Relaxed structures: P63mc BeO(10-10) on R-3m Cs2O(10-14)

3 cells of BeO(10-10) on 1 of Cs2O(10-14), with [0001] along [1-210]; the film is strained by −0.6% and −4.9% in the plane and +1.2% along its normal. The learned potential PET-MAD placed the film on the substrate, for up to three pairs of terminations. DFT then relaxed up to 6 Å on each side of the interface, with the rest of the substrate held and the rest of the film rigid, and the same atoms of each slab alone.

The interface (42 Be, 14 Cs and 49 O atoms), relaxed in r2SCAN+rVV10:
105
Lattice="4.1547 0 0 0 8.0178 0 0 0 50.4" pbc="T T F"
Cs 2.058 0.737 7.62
Cs 2.069 4.386 7.927
O 4.131 2.345 8.295
O 2.074 5.192 10.644
Cs 4.15 7.126 10.717
Cs 0.002 3.229 10.878
Cs 2.077 5.491 13.537
Cs 2.077 1.339 13.644
O 0 7.424 13.59
Cs 0 7.644 16.42
O 2.077 1.559 16.473
Cs 0 3.492 16.527
Cs 2.077 1.779 19.303
O 0 3.712 19.356
Cs 2.077 5.645 19.409
O 2.048 6.187 22.128
Cs 4.138 4.189 22.206
Cs 4.108 7.93 22.524
Cs 1.939 6.29 25.314
Cs 2.011 1.845 25.362
O 0.005 0.144 25.988
Be 3.894 0.15 27.553
O 2.355 0.173 27.872
O 2.392 2.855 27.88
O 2.394 5.502 27.905
Be 3.848 2.827 28.221
Be 3.849 5.531 28.228
O 0.298 1.5 28.626
Be 1.893 1.46 28.604
Be 1.904 4.178 28.618
O 0.297 6.86 28.629
Be 1.893 6.899 28.599
O 0.306 4.177 28.682
O 2.371 1.508 30.226
Be 3.966 1.471 30.215
O 2.374 4.178 30.236
O 2.371 6.856 30.228
Be 3.966 6.892 30.218
Be 3.964 4.18 30.311
O 0.298 0.173 31.027
Be 1.901 0.172 31.01
O 0.292 2.833 31.023
Be 1.897 2.832 31.015
O 0.293 5.529 31.022
Be 1.897 5.53 31.013
O 2.371 0.172 32.584
Be 3.968 0.174 32.591
O 2.371 2.845 32.584
Be 3.968 2.847 32.591
O 2.371 5.517 32.584
Be 3.968 5.52 32.591
O 0.294 1.509 33.385
Be 1.891 1.51 33.378
O 0.294 4.181 33.385
Be 1.891 4.183 33.378
O 0.294 6.854 33.385
Be 1.891 6.856 33.378
O 2.371 1.508 34.942
Be 3.968 1.511 34.948
O 2.371 4.181 34.942
Be 3.968 4.183 34.948
O 2.371 6.854 34.942
Be 3.968 6.856 34.948
O 0.294 0.172 35.742
Be 1.891 0.174 35.735
O 0.294 2.845 35.742
Be 1.891 2.847 35.735
O 0.294 5.518 35.742
Be 1.891 5.519 35.735
O 2.371 0.172 37.299
Be 3.968 0.174 37.306
O 2.371 2.845 37.299
Be 3.968 2.847 37.306
O 2.371 5.517 37.299
Be 3.968 5.52 37.306
O 0.294 1.509 38.1
Be 1.891 1.51 38.093
O 0.294 4.181 38.1
Be 1.891 4.183 38.093
O 0.294 6.854 38.1
Be 1.891 6.856 38.093
O 2.375 1.51 39.651
Be 3.978 1.51 39.673
O 2.375 4.182 39.651
Be 3.978 4.182 39.673
O 2.375 6.855 39.651
Be 3.978 6.855 39.673
Be 1.881 0.174 40.402
Be 1.881 2.846 40.402
Be 1.881 5.519 40.402
O 0.296 0.173 40.452
O 0.296 2.846 40.452
O 0.296 5.518 40.452
O 2.375 0.173 42.013
O 2.375 2.846 42.013
O 2.375 5.518 42.013
Be 3.976 0.174 42.114
Be 3.976 2.847 42.114
Be 3.976 5.519 42.114
Be 1.766 1.51 42.541
Be 1.766 4.183 42.541
Be 1.766 6.855 42.541
O 0.301 1.51 42.8
O 0.301 4.183 42.8
O 0.301 6.855 42.8

The strained slab of P63mc BeO(10-10) alone (42 Be and 42 O atoms), relaxed in r2SCAN+rVV10:
84
Lattice="4.1547 0 0 0 8.0178 0 0 0 28" pbc="T T F"
O 2.373 0.19 6.531
O 2.373 2.862 6.531
O 2.373 5.535 6.531
Be 3.836 0.19 6.779
Be 3.836 2.863 6.779
Be 3.836 5.535 6.779
Be 1.891 1.526 7.21
Be 1.892 4.199 7.21
Be 1.891 6.872 7.21
O 0.288 1.526 7.313
O 0.288 4.199 7.313
O 0.288 6.872 7.313
O 2.366 1.526 8.883
Be 3.954 1.526 8.929
O 2.366 4.199 8.883
Be 3.954 4.199 8.929
O 2.366 6.871 8.883
Be 3.954 6.872 8.929
O 0.29 0.19 9.685
Be 1.896 0.19 9.664
O 0.29 2.863 9.685
Be 1.896 2.862 9.664
O 0.29 5.535 9.685
Be 1.896 5.535 9.664
O 2.366 0.189 11.242
Be 3.963 0.191 11.249
O 2.366 2.861 11.242
Be 3.963 2.864 11.249
O 2.366 5.534 11.242
Be 3.963 5.536 11.249
O 0.289 1.525 12.043
Be 1.886 1.527 12.036
O 0.289 4.198 12.043
Be 1.886 4.2 12.036
O 0.289 6.87 12.043
Be 1.886 6.872 12.036
O 2.366 1.525 13.6
Be 3.963 1.527 13.607
O 2.366 4.197 13.6
Be 3.963 4.2 13.607
O 2.366 6.87 13.6
Be 3.963 6.872 13.607
O 0.289 0.189 14.401
Be 1.886 0.191 14.393
O 0.289 2.862 14.401
Be 1.886 2.863 14.393
O 0.289 5.534 14.401
Be 1.886 5.536 14.393
O 2.366 0.189 15.958
Be 3.963 0.191 15.964
O 2.366 2.861 15.958
Be 3.963 2.864 15.964
O 2.366 5.534 15.958
Be 3.963 5.536 15.964
O 0.289 1.525 16.758
Be 1.886 1.527 16.751
O 0.289 4.198 16.758
Be 1.886 4.2 16.751
O 0.289 6.87 16.758
Be 1.886 6.872 16.751
O 2.37 1.526 18.309
Be 3.973 1.526 18.331
O 2.37 4.199 18.309
Be 3.973 4.199 18.331
O 2.37 6.871 18.309
Be 3.973 6.871 18.331
O 0.291 0.19 19.11
Be 1.876 0.19 19.06
O 0.291 2.862 19.11
Be 1.876 2.863 19.06
O 0.291 5.535 19.11
Be 1.876 5.535 19.06
O 2.37 0.19 20.671
O 2.37 2.862 20.671
O 2.37 5.535 20.671
Be 3.971 0.19 20.772
Be 3.971 2.863 20.772
Be 3.971 5.536 20.772
Be 1.761 1.526 21.199
Be 1.761 4.199 21.199
Be 1.761 6.872 21.199
O 0.296 1.527 21.458
O 0.296 4.199 21.458
O 0.296 6.872 21.458
